Relaxed crystal structures

CsSiCl3 (R3m), relaxed in r2SCAN:
{"group": "R3m", "cell": {"a": 8.197, "c": 8.515}, "sites": [["Cs", "3a", 0, 0, 0], ["Si", "3a", 0, 0, 0.5187], ["Cl", "9b", 0.1336, 0.2672, 0.3832]]}

CsInCl3 (R-3), relaxed in r2SCAN+rVV10:
{"group": "R-3", "cell": {"a": 7.788, "c": 18.461}, "sites": [["Cs", "6c", 0, 0, 0.2502], ["In", "3a", 0, 0, 0], ["In", "3b", 0, 0, 0.5], ["Cl", "18f", 0.1896, 0.3039, 0.0787]]}

CsTl4Cl5 (P4/mmm), relaxed in r2SCAN+rVV10:
{"group": "P4/mmm", "cell": {"a": 3.853, "c": 19.247}, "sites": [["Cs", "1a", 0, 0, 0], ["Tl", "2g", 0, 0, 0.2081], ["Tl", "2g", 0, 0, 0.4027], ["Cl", "2h", 0.5, 0.5, 0.1104], ["Cl", "2h", 0.5, 0.5, 0.3053], ["Cl", "1d", 0.5, 0.5, 0.5]]}

Cs3AuCl2 (P4/mmm), relaxed in r2SCAN:
{"group": "P4/mmm", "cell": {"a": 4.167, "c": 12.684}, "sites": [["Au", "1a", 0, 0, 0], ["Cs", "2h", 0.5, 0.5, 0.1762], ["Cs", "1d", 0.5, 0.5, 0.5], ["Cl", "2g", 0, 0, 0.3373]]}

CsTlCl3 (R-3), relaxed in r2SCAN+rVV10:
{"group": "R-3", "cell": {"a": 7.959, "c": 18.318}, "sites": [["Cs", "6c", 0, 0, 0.2499], ["Tl", "3a", 0, 0, 0], ["Tl", "3b", 0, 0, 0.5], ["Cl", "18f", 0.2071, 0.3033, 0.0811]]}

CsBrCl3 (I4/mmm), relaxed in r2SCAN+rVV10:
{"group": "I4/mmm", "cell": {"a": 7.714, "c": 11.062}, "sites": [["Cs", "4d", 0, 0.5, 0.25], ["Br", "2a", 0, 0, 0], ["Br", "2b", 0, 0, 0.5], ["Cl", "8h", 0.2211, 0.2211, 0], ["Cl", "4e", 0, 0, 0.2846]]}

CsHgCl3 (I4/mcm), relaxed in r2SCAN:
{"group": "I4/mcm", "cell": {"a": 7.572, "c": 10.944}, "sites": [["Cs", "4a", 0, 0, 0.25], ["Hg", "4d", 0, 0.5, 0], ["Cl", "4b", 0, 0.5, 0.25], ["Cl", "8h", 0.2288, 0.7288, 0]]}

Cs2HgCl4 (I4/mmm), relaxed in r2SCAN:
{"group": "I4/mmm", "cell": {"a": 5.41, "c": 16.826}, "sites": [["Hg", "2a", 0, 0, 0], ["Cs", "4e", 0, 0, 0.3618], ["Cl", "4c", 0, 0.5, 0], ["Cl", "4e", 0, 0, 0.1547]]}
